Relaxed surfaces of WAlO4 (C2/m)

Miller indices refer to the conventional cell with roughly a = 9.1 Å, b = 5.7 Å, c = 4.5 Å, beta = 92.3°. A slab's termination, or an adsorbate's site, needn't be the most stable one. Unless it was free, the lattice is the bulk crystal's, which may come from another functional.

A (110) slab (6 Al, 24 O and 6 W atoms), relaxed in r2SCAN+rVV10:
36
Lattice="4.5501 0 0 0.1796 5.3656 0 0 0 28.3009" pbc="T T F"
O 1.263 1.058 7.432
O 1.055 3.775 7.433
W 0.219 2.321 8.222
Al 2.235 4.947 8.192
O 3.507 0.679 8.693
O 3.264 3.446 8.793
O 1.099 2.388 9.888
O 1.515 4.977 9.862
W 4.507 0.823 10.4
Al 2.463 3.521 10.573
O 3.234 1.93 11.236
O 3.794 4.605 11.245
O 0.93 0.757 12.218
O 1.504 3.434 12.226
Al 2.298 1.842 12.899
W 0.193 4.545 13.05
O 3.676 2.958 13.591
O 3.22 0.377 13.676
O 1.509 1.948 14.625
O 1.234 4.732 14.71
W 0.166 3.146 15.251
Al 2.432 0.483 15.402
O 3.8 1.568 16.083
O 3.405 4.256 16.074
O 1.496 0.395 17.065
O 1.115 3.085 17.056
Al 2.446 4.169 17.728
W 0.222 1.501 17.901
O 3.394 2.713 18.439
O 3.81 5.302 18.413
O 1.646 4.244 19.508
O 1.223 1.645 19.608
W 4.511 0.004 20.079
Al 2.674 2.743 20.109
O 3.467 1.267 20.869
O 3.854 3.915 20.868

A (110) slab (10 Al, 40 O and 10 W atoms), relaxed in r2SCAN+rVV10 with the first 24 atoms held:
60
Lattice="4.5501 0 0 0.1796 5.3656 0 0 0 37.9726" pbc="T T F"
O 1.5 1.94 14.614
O 1.236 4.731 14.707
W 0.18 3.152 15.253
Al 2.418 0.483 15.41
O 3.784 1.572 16.095
O 3.409 4.253 16.068
O 1.126 3.077 17.042
O 1.5 0.397 17.069
Al 2.491 4.166 17.726
W 0.18 1.497 17.884
O 3.853 5.284 18.429
O 3.409 2.709 18.523
O 1.68 4.265 19.45
O 1.236 1.69 19.543
W 0.18 0.111 20.089
Al 2.598 2.808 20.246
O 3.409 1.212 20.904
O 3.963 3.897 20.931
O 1.126 0.037 21.878
O 1.68 2.721 21.905
Al 2.491 1.125 22.562
W 0.359 3.822 22.72
O 3.853 2.243 23.265
O 3.589 5.034 23.359
O 1.262 1.056 7.431
O 1.055 3.774 7.432
W 0.218 2.319 8.22
Al 2.234 4.945 8.191
O 3.505 0.678 8.693
O 3.263 3.445 8.793
O 1.099 2.387 9.887
O 1.513 4.975 9.861
W 4.507 0.823 10.398
Al 2.462 3.52 10.573
O 3.235 1.93 11.236
O 3.792 4.605 11.246
O 0.932 0.754 12.214
O 1.503 3.432 12.226
Al 2.3 1.839 12.898
W 0.19 4.543 13.048
O 3.676 2.959 13.594
O 3.224 0.378 13.683
O 1.686 1.231 24.29
O 1.413 4.015 24.379
W 0.349 2.431 24.925
Al 2.789 5.135 25.075
O 3.585 3.542 25.746
O 3.978 0.855 25.759
O 1.297 2.369 26.727
O 1.854 5.045 26.737
Al 2.627 3.454 27.399
W 0.402 0.786 27.574
O 3.576 1.999 28.112
O 3.99 4.587 28.086
O 1.826 3.529 29.18
O 1.404 0.931 29.28
Al 2.855 2.029 29.781
W 0.321 4.655 29.752
O 3.647 0.552 30.542
O 4.034 3.201 30.54
